Relaxed structures from a DFT study of a free-standing (010) film of 10 cation layers cut from β (C2/m) Ga2O3; indexed on a 12.2 × 3.0 × 5.8 Å cell, with 10 H2O taken up on each face per 69 Å² cell

They can include metastable forms, forms that only their symmetry keeps from distorting, and reference structures, such as a clean host or a free molecule. Many lattices were held, and may come from another functional. Learned potentials proposed many of the starting structures, and made any amorphous part.

A film (40 Ga, 40 H and 80 O atoms), relaxed in r2SCAN+rVV10:
160
Lattice="5.8131 0 0 2.8975 11.8942 0 0 0 35.9" pbc="T T F"
H 5.146 3.388 7.008
H 5.974 2.21 7.525
O 5.082 2.593 7.549
H 3.084 6.051 7.629
H 3.091 1.914 7.73
H 6.028 5.92 7.653
O 4.004 6.029 7.937
O 2.162 1.905 8.006
O 6.916 5.891 8.039
H 2.041 1.095 8.577
H 4.021 5.307 8.64
H 6.941 6.712 8.647
H 1.852 3.112 9.038
H 4.177 7.306 9.009
H 1.314 4.612 9.077
H 3.487 11.709 9.108
H 4.628 3.492 9.223
H 6.893 8.709 9.182
H 6.531 11.617 9.189
O 4.419 11.646 9.381
O 4.491 0.008 9.534
O 1.524 3.826 9.661
O 7.011 7.876 9.65
O 4.227 8.039 9.687
O 4.337 4.235 9.772
H 3.306 8.172 9.985
H 5.337 5.387 10.426
H 8.041 10.338 10.432
H 6.151 2.611 10.529
H 1.818 6.05 10.796
Ga 4.422 10.871 11.046
Ga 4.286 1.023 11.056
Ga 3.018 3.972 11.132
O 2.734 5.925 11.114
O 5.854 5.924 11.091
Ga 5.725 7.929 11.092
O 2.783 9.945 11.139
O 5.88 1.973 11.211
O 2.811 2.073 11.207
O 5.901 9.838 11.241
O 4.344 0.036 12.614
Ga 1.445 1.888 12.634
O 1.584 3.883 12.641
Ga 5.82 4.857 12.645
Ga 2.89 7.016 12.632
O 4.501 7.863 12.611
O 7.113 7.982 12.634
Ga 7.267 10 12.645
O 4.386 11.869 12.6
O 4.192 4.05 12.668
Ga 4.389 1.089 14.129
O 5.998 1.97 14.139
O 2.723 9.917 14.127
Ga 4.327 10.816 14.117
O 2.795 2.068 14.172
Ga 2.993 4.072 14.179
O 5.867 5.903 14.158
O 2.853 5.999 14.168
Ga 5.707 7.826 14.152
O 5.916 9.826 14.167
O 4.391 11.846 15.646
O 4.323 0.043 15.651
Ga 1.377 1.888 15.666
O 1.598 3.894 15.679
O 4.211 3.984 15.689
Ga 5.818 4.871 15.685
Ga 2.892 7.036 15.688
O 4.504 7.915 15.674
O 7.111 8.007 15.674
Ga 7.338 10.003 15.667
Ga 4.361 1.078 17.174
O 5.968 1.97 17.178
O 2.767 2.057 17.189
Ga 2.995 4.061 17.202
O 5.854 5.91 17.203
O 2.861 5.994 17.206
Ga 5.719 7.842 17.194
O 5.947 9.838 17.189
O 2.746 9.92 17.18
Ga 4.353 10.813 17.17
O 4.318 0.04 18.696
Ga 1.364 1.89 18.697
O 1.591 3.893 18.709
O 4.204 3.98 18.721
Ga 5.811 4.872 18.725
Ga 2.903 7.032 18.728
O 4.51 7.924 18.719
O 7.122 8.006 18.71
Ga 7.351 10.002 18.705
O 4.396 11.85 18.692
Ga 4.354 1.079 20.214
O 5.96 1.966 20.209
O 2.76 2.056 20.219
Ga 2.982 4.062 20.233
O 5.849 5.908 20.248
Ga 5.731 7.841 20.232
O 5.958 9.837 20.225
O 2.753 9.93 20.224
Ga 4.364 10.809 20.211
O 2.865 5.998 20.252
O 4.305 0.047 21.741
Ga 1.366 1.878 21.719
O 1.563 3.882 21.727
O 7.152 8.018 21.732
Ga 7.362 10.018 21.747
O 4.403 11.845 21.73
O 4.174 3.98 21.76
Ga 5.782 4.861 21.77
Ga 2.929 7.028 21.782
O 4.532 7.927 21.772
O 5.979 1.9 23.231
Ga 4.352 1.094 23.254
O 2.774 2.067 23.258
Ga 2.913 4.062 23.264
O 5.827 5.913 23.285
O 2.869 5.974 23.299
Ga 5.801 7.844 23.253
O 5.956 9.861 23.264
O 2.755 9.98 23.288
Ga 4.365 10.828 23.266
O 1.547 3.877 24.692
O 4.291 3.976 24.687
O 7.167 8.006 24.658
O 1.624 0.025 24.785
O 4.317 0.026 24.808
Ga 1.34 1.977 24.766
Ga 5.885 4.925 24.842
O 4.471 7.898 24.759
Ga 7.343 9.915 24.807
Ga 2.833 6.972 24.853
H 5.438 11.794 25.103
H 4.018 3.339 25.37
H 4.834 0.562 25.473
H 5.026 7.505 25.466
H 3.949 9.669 25.912
O 5.834 1.714 26.126
O 2.834 2.123 26.237
O 3.028 9.804 26.211
O 6.058 9.968 26.249
O 5.679 5.941 26.365
O 2.835 6.197 26.517
H 5.542 2.457 26.676
H 6.536 6.226 26.71
H 6.175 9.135 26.716
H 3.045 1.337 26.821
H 3.767 6.133 26.79
H 2.506 2.837 26.861
H 3.08 10.538 26.888
H 0.34 0.642 27.258
H 2.316 4.853 27.322
H 6.13 11.132 27.251
O 3.259 0.059 27.859
O 2.195 4.044 27.893
O 3.255 11.814 27.959
H 4.148 0.03 28.244
H 1.266 4.034 28.169
H 4.176 11.792 28.267
O 5.087 3.355 28.351
H 4.195 3.738 28.374
H 5.024 2.561 28.892

A film (40 Ga, 40 H and 80 O atoms), relaxed in r2SCAN+rVV10:
160
Lattice="5.8131 0 0 2.8975 11.8942 0 0 0 35.7" pbc="T T F"
H 3.169 9.66 7.009
H 5.557 5.81 7.435
H 2.634 6.124 7.492
O 4.65 5.814 7.779
O 1.739 6.085 7.861
O 3.103 9.738 7.964
H 5.591 1.776 8.129
O 0.736 1.902 8.18
H 3.73 10.46 8.231
H 1.078 1.015 8.479
H 4.634 6.576 8.451
H 7.457 6.869 8.512
H 4.46 4.624 8.779
H 1.716 4.817 8.769
H 1.463 3.209 8.887
H 6.97 8.732 8.966
H 5.501 11.725 9.038
H 3.896 8.335 9.085
H 7.635 11.338 9.134
O 4.234 0.268 9.181
O 4.531 11.564 9.182
O 1.669 4.03 9.409
O 4.429 3.882 9.479
O 4.325 7.61 9.568
O 7.184 7.996 9.551
H 5.329 3.883 9.846
H 0.532 1.922 10.141
H 3.363 6.507 10.227
H 2.493 9.233 10.349
H 6.92 5.871 10.641
Ga 4.258 1.019 10.854
Ga 3.017 3.968 10.932
O 2.854 5.936 10.892
O 5.981 5.933 10.913
Ga 5.732 7.909 10.862
Ga 4.406 10.825 10.872
O 5.871 1.989 10.988
O 2.778 2.078 11.001
O 2.765 9.961 10.957
O 5.884 9.808 11.071
O 4.313 0.033 12.406
Ga 1.438 1.893 12.435
O 1.611 3.91 12.424
O 4.23 4.018 12.435
Ga 5.834 4.882 12.45
Ga 2.912 7.027 12.442
O 4.543 7.822 12.436
Ga 7.26 9.998 12.444
O 4.348 11.862 12.392
O 7.152 7.998 12.47
Ga 4.391 1.08 13.926
O 5.996 1.977 13.927
O 2.72 9.939 13.935
Ga 4.331 10.813 13.922
O 2.797 2.066 13.957
Ga 3.012 4.063 13.968
O 5.873 5.89 13.982
O 2.862 5.981 13.96
Ga 5.733 7.82 13.956
O 5.919 9.831 13.981
O 4.396 11.854 15.447
O 4.326 0.049 15.453
Ga 1.38 1.89 15.467
O 1.607 3.884 15.476
O 4.218 3.968 15.485
Ga 5.825 4.855 15.498
Ga 2.902 7.025 15.48
O 4.512 7.908 15.476
O 7.124 8.003 15.48
Ga 7.341 10.004 15.469
Ga 4.364 1.08 16.977
O 5.97 1.973 16.978
O 2.77 2.055 16.991
Ga 2.999 4.055 17.001
O 5.858 5.903 17.009
O 2.866 5.986 17.001
Ga 5.723 7.837 16.994
O 5.951 9.838 16.99
O 2.75 9.927 16.982
Ga 4.358 10.816 16.97
O 4.321 0.041 18.498
Ga 1.365 1.889 18.499
O 1.595 3.89 18.512
O 4.208 3.975 18.521
Ga 5.814 4.869 18.533
Ga 2.906 7.027 18.522
O 4.513 7.92 18.518
O 7.126 8.004 18.509
Ga 7.353 10.003 18.505
O 4.398 11.851 18.494
Ga 4.355 1.078 20.018
O 5.962 1.965 20.012
O 2.762 2.054 20.022
Ga 2.985 4.059 20.033
O 2.867 5.996 20.048
Ga 5.734 7.841 20.032
O 5.959 9.837 20.025
O 2.754 9.93 20.026
Ga 4.366 10.809 20.013
O 5.851 5.907 20.053
O 4.306 0.046 21.545
Ga 1.368 1.876 21.522
O 1.565 3.881 21.528
O 7.154 8.018 21.532
Ga 7.363 10.017 21.548
O 4.406 11.844 21.533
O 4.176 3.979 21.561
Ga 5.784 4.86 21.573
Ga 2.931 7.028 21.576
O 4.534 7.928 21.571
O 5.981 1.899 23.033
Ga 4.353 1.092 23.058
O 2.777 2.066 23.061
Ga 2.914 4.062 23.065
O 5.828 5.914 23.086
O 2.87 5.975 23.094
Ga 5.801 7.844 23.054
O 5.956 9.861 23.066
O 2.756 9.98 23.09
Ga 4.366 10.827 23.069
O 1.547 3.877 24.492
O 4.292 3.976 24.487
O 7.168 8.006 24.458
O 1.626 0.024 24.588
O 4.319 0.025 24.612
Ga 1.342 1.977 24.568
Ga 5.885 4.926 24.643
Ga 2.834 6.972 24.648
O 4.472 7.898 24.56
Ga 7.345 9.914 24.61
H 5.44 11.793 24.906
H 4.018 3.34 25.17
H 4.837 0.562 25.276
H 5.027 7.502 25.266
H 3.95 9.665 25.712
O 5.836 1.714 25.927
O 2.836 2.125 26.038
O 3.03 9.803 26.012
O 6.059 9.966 26.051
O 5.68 5.942 26.165
O 2.835 6.192 26.31
H 5.543 2.457 26.476
H 6.538 6.227 26.508
H 6.177 9.132 26.518
H 3.049 1.338 26.621
H 3.766 6.131 26.586
H 2.507 2.837 26.663
H 3.084 10.537 26.688
H 6.133 11.131 27.05
H 0.343 0.641 27.058
H 2.315 4.852 27.12
O 3.263 0.06 27.655
O 2.195 4.045 27.694
O 3.259 11.813 27.76
H 4.151 0.03 28.041
H 1.265 4.035 27.968
O 5.09 3.357 28.147
H 4.18 11.791 28.067
H 4.198 3.742 28.173
H 5.027 2.565 28.691

A film (40 Ga, 40 H and 80 O atoms), relaxed in r2SCAN+rVV10:
160
Lattice="5.8131 0 0 2.8975 11.8942 0 0 0 35.7" pbc="T T F"
H 3.033 9.825 7.004
H 5.581 5.823 7.41
H 2.691 6.067 7.407
O 4.681 5.838 7.77
O 1.801 6.084 7.791
O 3.027 9.801 7.964
H 5.519 1.725 8.164
O 0.65 1.929 8.236
H 3.661 10.512 8.266
H 1.782 5.286 8.426
H 4.673 6.602 8.427
H 1.049 1.059 8.485
H 4.447 4.586 8.775
H 7.429 7.265 8.824
H 1.408 3.391 9.01
H 4.095 8.455 9.005
H 7.209 8.826 8.967
H 5.498 11.727 9.003
O 4.217 0.271 9.194
H 7.635 11.353 9.161
O 4.534 11.548 9.17
O 4.374 3.845 9.453
O 1.591 4.206 9.513
O 4.404 7.712 9.544
O 7.236 8.009 9.486
H 5.278 3.744 9.798
H 0.516 1.962 10.131
H 3.42 6.493 10.243
H 6.504 5.513 10.293
H 2.752 9.162 10.45
Ga 4.246 1.053 10.857
Ga 2.927 4.001 10.893
O 2.911 5.975 10.913
O 5.893 5.952 10.923
Ga 5.728 7.901 10.925
Ga 4.483 10.851 10.877
O 5.863 1.998 10.99
O 2.754 2.083 11.008
O 5.954 9.797 11.024
O 2.844 9.971 10.979
O 4.326 0.034 12.395
Ga 1.426 1.904 12.435
O 4.185 4.009 12.42
Ga 5.791 4.87 12.444
Ga 2.908 7.017 12.449
O 7.15 8.004 12.445
Ga 7.287 10.004 12.442
O 4.377 11.866 12.4
O 1.577 3.919 12.454
O 4.529 7.86 12.458
Ga 4.377 1.08 13.922
O 5.986 1.967 13.928
O 2.722 9.939 13.941
Ga 4.333 10.816 13.928
O 2.785 2.062 13.965
Ga 2.996 4.064 13.957
O 5.85 5.902 13.968
O 2.85 5.989 13.971
Ga 5.724 7.83 13.974
O 5.925 9.836 13.971
O 4.319 0.05 15.452
Ga 1.371 1.892 15.466
O 1.595 3.888 15.478
O 4.207 3.977 15.478
Ga 5.816 4.864 15.487
Ga 2.898 7.031 15.488
O 4.504 7.92 15.488
O 7.117 8.008 15.478
Ga 7.338 10.01 15.473
O 4.391 11.853 15.453
Ga 4.357 1.082 16.977
O 5.965 1.972 16.979
O 2.764 2.058 16.992
Ga 2.993 4.058 16.996
O 5.852 5.908 17.005
O 2.859 5.991 17.007
Ga 5.718 7.841 17.003
O 5.947 9.84 16.993
O 2.744 9.927 16.986
Ga 4.353 10.816 16.976
O 4.316 0.043 18.5
Ga 1.361 1.892 18.5
O 1.59 3.893 18.513
O 4.202 3.98 18.519
Ga 5.809 4.872 18.528
Ga 2.902 7.029 18.529
O 4.508 7.923 18.525
O 7.121 8.007 18.513
Ga 7.349 10.005 18.511
O 4.394 11.853 18.498
Ga 4.352 1.08 20.02
O 5.959 1.966 20.014
O 2.759 2.057 20.024
Ga 2.981 4.061 20.033
Ga 5.73 7.842 20.038
O 5.956 9.838 20.03
O 2.751 9.933 20.03
Ga 4.363 10.812 20.017
O 5.847 5.908 20.052
O 2.862 5.998 20.054
O 4.303 0.048 21.548
Ga 1.365 1.879 21.525
O 1.562 3.883 21.531
O 7.151 8.019 21.536
O 4.403 11.847 21.537
O 4.173 3.981 21.562
Ga 5.781 4.863 21.574
Ga 2.928 7.028 21.583
O 4.532 7.928 21.577
Ga 7.36 10.019 21.553
O 5.98 1.9 23.037
Ga 4.351 1.095 23.061
O 2.774 2.068 23.064
Ga 2.912 4.063 23.067
O 5.827 5.914 23.089
O 2.869 5.975 23.101
Ga 5.8 7.845 23.059
O 5.955 9.862 23.071
O 2.754 9.982 23.094
Ga 4.364 10.829 23.073
O 1.547 3.878 24.497
O 4.291 3.977 24.49
O 7.168 8.007 24.462
O 1.626 0.026 24.591
O 4.317 0.026 24.615
Ga 1.34 1.978 24.573
Ga 5.884 4.926 24.647
O 4.472 7.898 24.565
Ga 7.344 9.915 24.614
Ga 2.833 6.972 24.655
H 5.441 11.797 24.907
H 4.016 3.342 25.174
H 4.835 0.563 25.279
H 5.026 7.503 25.272
H 3.951 9.67 25.718
O 5.835 1.713 25.933
O 2.835 2.126 26.046
O 3.031 9.806 26.017
O 6.06 9.967 26.056
O 5.68 5.942 26.169
O 2.835 6.196 26.318
H 5.542 2.457 26.481
H 6.538 6.226 26.513
H 6.177 9.132 26.522
H 3.045 1.339 26.628
H 3.767 6.134 26.593
H 2.506 2.839 26.67
H 3.082 10.538 26.695
H 0.34 0.641 27.067
H 2.317 4.855 27.128
H 6.13 11.131 27.056
O 3.258 0.059 27.663
O 2.198 4.048 27.703
O 3.255 11.814 27.769
H 1.268 4.037 27.976
H 4.145 0.029 28.05
H 4.177 11.791 28.075
O 5.094 3.362 28.15
H 4.203 3.747 28.177
H 5.032 2.57 28.696

A film (40 Ga, 40 H and 80 O atoms), relaxed in r2SCAN+rVV10:
160
Lattice="5.8131 0 0 2.8975 11.8942 0 0 0 34.9" pbc="T T F"
H 2.809 2.262 7.037
H 5.578 9.709 7.012
H 5.842 2.464 7.108
H 2.463 9.742 7.163
O 4.642 9.705 7.28
O 1.938 2.178 7.448
O 4.903 2.441 7.361
O 7.436 9.782 7.639
H 4.803 1.58 7.848
H 4.555 10.536 7.837
H 1.999 1.41 8.054
H 7.387 8.957 8.197
H 4.549 8.578 8.356
H 4.475 3.545 8.452
H 6.831 7.077 8.518
H 1.549 3.642 8.605
H 7.1 11.43 8.624
H 0.517 0.074 8.858
O 4.611 0.363 8.926
O 4.362 11.7 8.933
O 4.069 4.213 9.084
O 4.474 7.847 9.06
H 3.529 7.72 9.247
O 7.213 7.659 9.187
H 4.725 4.882 9.345
O 1.28 4.049 9.446
H 8.174 9.902 9.856
H 6.387 5.366 9.982
H 2.276 6.429 9.991
H 6.199 2.735 10.104
Ga 4.288 1.106 10.577
Ga 2.81 4.001 10.638
O 5.773 5.874 10.592
O 2.853 5.976 10.65
Ga 5.818 7.863 10.597
O 5.982 9.802 10.643
Ga 4.481 10.841 10.557
O 2.773 2.082 10.73
O 2.871 9.857 10.678
O 5.866 2.061 10.757
O 4.345 0.032 12.079
Ga 1.42 1.871 12.146
O 4.106 4.05 12.131
O 4.563 7.864 12.1
O 7.149 7.994 12.136
Ga 7.295 10.001 12.121
O 4.392 11.838 12.1
O 1.526 3.897 12.216
Ga 5.74 4.838 12.155
Ga 2.935 7.044 12.161
Ga 4.365 1.071 13.619
O 5.979 1.937 13.65
O 5.932 9.828 13.647
O 2.728 9.915 13.623
Ga 4.335 10.803 13.631
O 2.774 2.048 13.677
Ga 2.954 4.074 13.676
O 5.838 5.899 13.662
O 2.852 6.012 13.68
Ga 5.728 7.823 13.655
O 4.313 0.032 15.146
Ga 1.365 1.877 15.172
O 1.582 3.886 15.188
O 4.193 3.976 15.179
Ga 5.802 4.862 15.183
Ga 2.898 7.039 15.199
O 4.505 7.928 15.173
O 7.112 8.006 15.174
Ga 7.339 9.999 15.162
O 4.388 11.834 15.158
Ga 4.352 1.073 16.666
O 2.758 2.05 16.691
O 5.959 1.965 16.685
Ga 2.985 4.053 16.7
O 5.844 5.903 16.7
O 2.856 5.988 16.71
Ga 5.713 7.836 16.696
O 5.944 9.834 16.691
O 2.741 9.914 16.681
Ga 4.348 10.805 16.683
O 4.314 0.042 18.191
Ga 1.358 1.889 18.205
O 1.589 3.887 18.21
O 4.199 3.967 18.22
Ga 5.806 4.858 18.218
Ga 2.894 7.02 18.235
O 4.502 7.911 18.216
O 7.114 7.997 18.21
Ga 7.34 10 18.201
O 4.386 11.851 18.2
Ga 4.357 1.093 19.701
O 5.964 1.982 19.728
O 2.757 2.059 19.727
Ga 2.985 4.052 19.739
O 5.846 5.887 19.743
Ga 5.721 7.824 19.729
O 5.938 9.833 19.713
O 2.736 9.924 19.721
Ga 4.345 10.81 19.718
O 2.856 5.979 19.755
O 4.31 0.066 21.221
Ga 1.374 1.877 21.245
O 7.131 7.996 21.224
Ga 7.31 10.022 21.225
O 4.381 11.847 21.239
O 1.578 3.882 21.254
O 4.187 3.968 21.278
Ga 5.794 4.857 21.27
Ga 2.908 7.019 21.281
O 4.522 7.885 21.251
Ga 4.394 1.098 22.74
O 5.882 9.845 22.684
Ga 4.283 10.787 22.746
O 6.022 1.918 22.801
O 2.795 2.048 22.765
Ga 2.941 4.055 22.78
O 5.851 5.892 22.801
O 2.889 5.981 22.822
Ga 5.777 7.819 22.755
O 2.65 9.999 22.769
O 4.41 8.01 24.143
O 4.33 3.912 24.223
O 7.13 8.031 24.17
O 4.312 0.031 24.251
Ga 1.464 1.917 24.304
O 1.628 3.856 24.258
Ga 5.94 4.895 24.344
Ga 2.832 7.055 24.323
Ga 7.167 9.949 24.263
O 4.317 11.822 24.309
H 4.743 8.684 24.796
H 3.735 0.483 24.909
H 4.931 11.314 24.919
H 3.82 3.957 25.045
O 5.637 9.998 25.454
H 3.268 10.832 25.554
O 2.859 1.713 25.714
H 4.988 1.776 25.654
O 5.932 1.901 25.841
O 2.613 10.163 25.817
O 5.821 5.755 25.967
H 4.874 6.024 26.043
O 3.155 6.313 25.976
H 2.746 5.486 26.277
H 5.907 9.591 26.295
H 2.477 1.131 26.383
H 3.021 9.495 26.448
H 6.009 2.633 26.545
H 3.033 3.011 26.704
H 6.359 7.361 26.846
H 6.015 4.591 27.064
H 3.349 7.53 27.053
O 3.084 3.837 27.261
O 6.299 8.128 27.452
O 3.45 8.391 27.539
O 6.103 3.76 27.621
H 3.925 3.796 27.736
H 4.389 8.414 27.791
H 1.226 3.764 27.888
H 7.17 8.213 27.863

A film (40 Ga, 40 H and 80 O atoms), relaxed in r2SCAN+rVV10:
160
Lattice="5.8131 0 0 2.8975 11.8942 0 0 0 35.2" pbc="T T F"
H 4.189 6.058 7.016
H 5.496 2.233 7.173
H 2.657 2.135 7.289
O 4.599 2.226 7.535
O 1.749 2.088 7.636
O 4.729 6.084 7.81
H 4.529 1.401 8.086
H 1.715 1.273 8.178
O 8.139 9.934 8.27
H 4.449 5.306 8.384
H 7.655 9.117 8.526
H 7.549 10.686 8.484
H 1.633 3.356 8.732
H 4.489 7.343 8.737
H 3.804 11.141 8.701
H 6.825 7.103 8.83
H 4.391 3.405 8.896
H 3.159 0.059 9.078
O 4.112 0.259 9.205
O 4.323 11.738 9.273
O 1.506 4.097 9.384
O 4.397 8.049 9.449
O 4.305 4.153 9.52
O 7.176 7.699 9.505
H 6.379 4.05 9.643
H 3.453 8.057 9.684
H 2.431 9.895 10.132
H 0.635 1.523 10.174
H 5.134 5.514 10.31
H 2.208 6.382 10.295
Ga 4.245 1.057 10.863
O 5.907 1.911 10.884
Ga 2.957 4.006 10.884
O 5.766 5.926 10.931
O 2.832 5.958 10.934
Ga 5.816 7.909 10.901
Ga 4.461 10.81 10.885
O 2.754 2.095 10.996
O 5.979 9.822 11.002
O 2.861 9.861 11.012
O 4.328 0.04 12.396
Ga 1.417 1.897 12.423
O 1.551 3.89 12.423
O 4.169 4.003 12.436
Ga 5.783 4.851 12.449
Ga 2.937 7.048 12.438
O 4.538 7.914 12.424
O 7.143 7.985 12.448
Ga 7.295 10.006 12.436
O 4.399 11.86 12.397
Ga 4.365 1.086 13.919
O 5.976 1.968 13.914
O 2.73 9.935 13.931
Ga 4.34 10.818 13.926
O 2.772 2.063 13.96
Ga 2.979 4.069 13.954
O 5.856 5.903 13.957
O 2.865 5.998 13.953
Ga 5.72 7.832 13.954
O 5.933 9.839 13.967
O 4.316 0.051 15.444
O 4.385 11.856 15.449
Ga 1.363 1.894 15.456
O 1.587 3.893 15.462
O 4.199 3.977 15.472
Ga 5.805 4.868 15.477
Ga 2.894 7.031 15.476
O 4.502 7.92 15.471
O 7.115 8.008 15.471
Ga 7.339 10.009 15.463
Ga 4.352 1.089 16.964
O 5.959 1.981 16.971
O 2.756 2.061 16.982
Ga 2.987 4.058 16.989
O 5.845 5.907 16.995
O 2.853 5.989 16.994
Ga 5.713 7.841 16.987
O 5.941 9.844 16.984
O 2.74 9.93 16.978
Ga 4.348 10.821 16.973
O 4.311 0.053 18.486
Ga 1.356 1.9 18.495
O 1.587 3.895 18.5
O 4.197 3.973 18.512
Ga 5.804 4.865 18.513
Ga 2.892 7.027 18.517
O 4.499 7.917 18.506
O 7.112 8.005 18.501
Ga 7.338 10.01 18.495
O 4.384 11.863 18.493
Ga 4.352 1.104 19.996
O 5.959 1.992 20.018
O 2.752 2.069 20.02
Ga 2.981 4.061 20.029
O 5.842 5.896 20.036
O 2.851 5.988 20.04
Ga 5.716 7.833 20.018
O 5.933 9.843 20.004
O 2.732 9.934 20.016
Ga 4.34 10.82 20.011
O 4.304 0.075 21.514
Ga 1.366 1.889 21.535
O 1.571 3.892 21.546
O 4.515 7.894 21.54
O 7.124 8.006 21.515
Ga 7.305 10.03 21.519
O 4.375 11.858 21.531
O 4.18 3.978 21.57
Ga 5.786 4.867 21.564
Ga 2.901 7.027 21.567
Ga 4.386 1.107 23.033
Ga 5.767 7.83 23.045
O 5.873 9.855 22.976
Ga 4.275 10.798 23.039
O 6.015 1.926 23.092
O 2.788 2.057 23.058
Ga 2.933 4.065 23.072
O 5.842 5.903 23.094
O 2.88 5.99 23.108
O 2.641 10.01 23.064
O 4.399 8.019 24.432
O 4.303 0.041 24.545
O 4.323 3.921 24.515
O 7.12 8.04 24.46
Ga 1.457 1.927 24.595
O 1.621 3.867 24.55
Ga 5.932 4.906 24.637
Ga 2.821 7.063 24.611
Ga 7.157 9.959 24.556
O 4.309 11.832 24.603
H 4.732 8.69 25.088
H 3.726 0.494 25.203
H 4.922 11.323 25.212
H 3.814 3.963 25.338
O 5.628 10.005 25.748
H 3.26 10.838 25.844
H 4.982 1.784 25.948
O 2.851 1.723 26.007
O 5.926 1.913 26.133
O 2.606 10.169 26.107
O 5.813 5.764 26.261
H 4.865 6.029 26.336
O 3.146 6.315 26.26
H 2.742 5.485 26.561
H 5.898 9.597 26.588
H 2.465 1.142 26.674
H 3.015 9.498 26.735
H 6.004 2.643 26.838
H 3.03 3.017 26.998
H 6.352 7.364 27.141
H 3.343 7.53 27.335
H 6.012 4.599 27.363
O 3.082 3.843 27.556
O 6.295 8.132 27.745
O 3.446 8.393 27.819
O 6.102 3.769 27.918
H 3.923 3.801 28.03
H 4.384 8.415 28.074
H 1.225 3.773 28.184
H 7.167 8.218 28.152

A film (40 Ga, 40 H and 80 O atoms), relaxed in r2SCAN+rVV10:
160
Lattice="5.8131 0 0 2.8975 11.8942 0 0 0 35.6" pbc="T T F"
H 2.812 2.264 7.025
H 5.582 9.711 6.998
H 5.846 2.464 7.107
H 2.467 9.74 7.147
O 4.646 9.707 7.265
O 1.94 2.178 7.433
O 4.907 2.442 7.362
O 7.438 9.781 7.62
H 4.804 1.579 7.844
H 4.557 10.537 7.821
H 2 1.41 8.039
H 7.388 8.958 8.181
H 4.55 8.582 8.344
H 4.477 3.549 8.447
H 6.83 7.082 8.51
H 1.548 3.644 8.594
H 7.099 11.427 8.616
H 0.516 0.073 8.846
O 4.609 0.36 8.917
O 4.361 11.701 8.922
O 4.472 7.853 9.049
O 4.066 4.219 9.074
H 3.527 7.727 9.235
O 7.212 7.664 9.178
H 4.719 4.889 9.338
O 1.278 4.051 9.434
H 8.171 9.904 9.848
H 6.384 5.369 9.971
H 2.274 6.433 9.982
H 6.196 2.735 10.093
Ga 4.478 10.844 10.547
Ga 4.285 1.107 10.567
Ga 2.807 4.004 10.627
O 5.771 5.878 10.581
O 2.849 5.98 10.64
Ga 5.816 7.867 10.587
O 5.98 9.806 10.634
O 2.771 2.085 10.72
O 5.863 2.063 10.747
O 2.869 9.861 10.67
O 4.342 0.036 12.071
Ga 1.417 1.874 12.135
O 4.104 4.054 12.121
Ga 5.737 4.843 12.145
O 4.561 7.867 12.09
O 7.147 7.998 12.126
Ga 7.292 10.005 12.113
O 4.389 11.842 12.09
O 1.523 3.9 12.206
Ga 2.932 7.048 12.151
Ga 4.362 1.075 13.611
O 5.977 1.94 13.64
Ga 5.725 7.828 13.647
O 5.93 9.832 13.638
O 2.726 9.918 13.615
Ga 4.332 10.808 13.623
O 2.772 2.052 13.667
Ga 2.953 4.077 13.666
O 5.836 5.903 13.652
O 2.85 6.015 13.669
O 4.311 0.035 15.137
O 4.386 11.838 15.15
Ga 1.362 1.881 15.163
O 1.58 3.89 15.179
O 4.192 3.98 15.17
Ga 5.8 4.867 15.174
Ga 2.897 7.043 15.188
O 4.504 7.931 15.164
O 7.111 8.01 15.165
Ga 7.339 10.003 15.155
Ga 4.349 1.075 16.658
O 5.957 1.966 16.676
O 2.757 2.053 16.682
Ga 2.984 4.055 16.691
O 5.842 5.907 16.694
O 2.854 5.991 16.697
Ga 5.714 7.84 16.687
O 5.943 9.837 16.682
O 2.74 9.918 16.673
Ga 4.348 10.809 16.675
O 4.311 0.043 18.183
Ga 1.355 1.892 18.197
O 1.585 3.889 18.201
O 4.197 3.971 18.212
Ga 5.804 4.863 18.214
Ga 2.894 7.025 18.219
O 4.5 7.917 18.206
O 7.113 8.001 18.202
Ga 7.341 10.003 18.194
O 4.384 11.853 18.194
Ga 4.349 1.093 19.694
O 5.957 1.98 19.718
O 2.751 2.061 19.719
Ga 2.98 4.054 19.729
O 5.841 5.894 19.74
O 2.852 5.983 19.737
Ga 5.717 7.832 19.72
O 5.936 9.838 19.706
O 2.736 9.927 19.715
Ga 4.343 10.815 19.715
O 4.301 0.06 21.211
Ga 1.358 1.884 21.239
O 1.567 3.884 21.235
O 4.519 7.896 21.244
O 7.128 8.005 21.215
Ga 7.311 10.021 21.22
O 4.375 11.853 21.236
O 4.182 3.972 21.272
Ga 5.786 4.866 21.27
Ga 2.906 7.025 21.258
Ga 4.379 1.08 22.735
Ga 5.776 7.827 22.747
O 5.869 9.848 22.687
Ga 4.274 10.802 22.748
O 6.001 1.912 22.795
O 2.794 2.05 22.756
Ga 2.924 4.057 22.764
O 5.849 5.907 22.798
O 2.885 5.986 22.788
O 2.644 10.005 22.773
O 1.577 3.846 24.189
O 4.434 7.961 24.175
O 7.135 8.035 24.161
O 4.29 0.024 24.253
Ga 1.459 1.928 24.295
O 4.258 4.012 24.292
Ga 5.912 4.912 24.343
Ga 2.841 7.051 24.296
Ga 7.15 9.95 24.266
O 4.302 11.836 24.315
H 4.748 8.661 24.813
H 3.756 0.499 24.929
H 4.922 11.338 24.921
H 3.691 4.413 24.977
O 5.612 9.986 25.455
H 4.907 2.022 25.608
H 3.282 10.767 25.578
O 2.837 1.77 25.707
O 5.859 1.957 25.808
O 2.591 10.131 25.83
O 2.858 6.081 25.879
O 5.987 5.77 25.976
H 1.895 5.914 26.03
H 5.864 9.57 26.297
H 2.489 1.19 26.395
H 2.974 9.398 26.399
H 6.041 2.588 26.555
H 5.932 5.094 26.677
H 3.147 3.115 26.753
H 6.137 7.322 26.832
H 3.267 7.332 26.919
H 3.279 4.652 26.995
O 3.355 8.192 27.412
O 3.219 3.799 27.468
O 6.157 8.082 27.457
O 6.429 3.674 27.738
H 4.285 8.229 27.699
H 1.612 3.74 27.831
H 7.061 8.126 27.797
H 6.021 3.579 28.602
